Relaxed point defects in MgPd3 (I4/mmm)

Each is one defect in a periodic cell, named by the atoms that it adds and removes. Nearby atoms may have rearranged, and its site needn't be the most stable one. Unless it was free, the lattice is the bulk crystal's, which may come from another functional.

One interstitial Ne atom (Mg18NePd54), relaxed in r2SCAN with the lattice free:
73
Lattice="-5.9194 -5.9194 7.936 5.9194 -5.9194 7.936 -23.6776 0 15.872" pbc="T T T"
Pd 0.199 -1.965 3.794
Ne -1.969 -1.965 4.865
Pd -3.934 -3.931 5.902
Pd -0.003 -3.931 5.902
Mg -5.91 -1.965 5.933
Pd -5.923 -3.954 7.886
Pd -7.888 -1.965 7.869
Pd -1.969 -4.074 7.999
Mg -5.897 -5.894 9.844
Mg 1.96 -5.894 9.844
Pd -7.888 -3.874 9.845
Mg -1.969 -5.94 9.905
Pd -3.955 -3.951 9.903
Mg -9.833 -1.965 9.905
Pd 1.783 -7.885 11.73
Pd -7.888 -5.717 11.73
Pd -1.969 -7.885 11.887
Pd -3.913 -5.877 11.877
Pd -9.896 -3.91 11.877
Pd -11.855 -1.965 11.871
Pd -1.969 -9.868 13.847
Pd -13.808 -5.902 13.847
Pd -9.854 -5.919 13.838
Pd -5.923 -5.919 13.838
Pd -17.744 -1.965 13.847
Mg -3.946 -7.885 13.869
Mg -15.777 -3.934 13.881
Mg -11.838 -3.934 13.881
Mg -7.888 -7.885 14.676
Pd -3.934 -9.874 15.822
Pd -15.773 -5.896 15.822
Pd -11.842 -5.896 15.822
Pd -17.738 -3.93 15.822
Pd -13.808 -3.936 15.847
Pd -19.727 -1.965 15.805
Pd -9.996 -7.885 15.935
Pd -5.78 -7.885 15.935
Pd -7.888 -5.776 15.935
Pd -5.902 -9.871 17.839
Mg -11.862 -7.885 17.841
Mg -7.888 -7.885 17.792
Pd -13.808 -5.976 17.781
Pd -17.741 -5.899 17.839
Pd -9.874 -5.899 17.839
Mg -15.798 -3.956 17.78
Mg -19.727 -3.91 17.841
Pd -21.636 -1.965 17.781
Pd -5.943 -11.796 19.813
Pd -11.8 -9.829 19.813
Pd -7.888 -9.837 19.807
Pd -13.808 -7.885 19.823
Pd -9.841 -7.885 19.807
Pd -19.727 -5.932 19.807
Pd -15.815 -5.94 19.813
Pd -11.8 -5.94 19.813
Pd -21.672 -3.973 19.813
Pd -17.782 -3.973 19.813
Mg -13.808 -9.862 21.805
Pd -19.727 -7.885 21.801
Pd -15.791 -7.885 21.783
Mg -25.646 -5.907 21.805
Mg -21.696 -5.916 21.817
Mg -17.758 -5.916 21.817
Pd -15.797 -9.85 23.758
Pd -21.698 -7.885 23.783
Pd -17.756 -7.885 23.783
Pd -27.635 -5.92 23.758
Pd -23.657 -5.92 23.758
Pd -19.727 -5.914 23.783
Mg -17.736 -9.876 25.716
Pd -23.737 -7.885 25.717
Pd -19.727 -7.885 25.753
Pd -19.727 -10.053 27.602
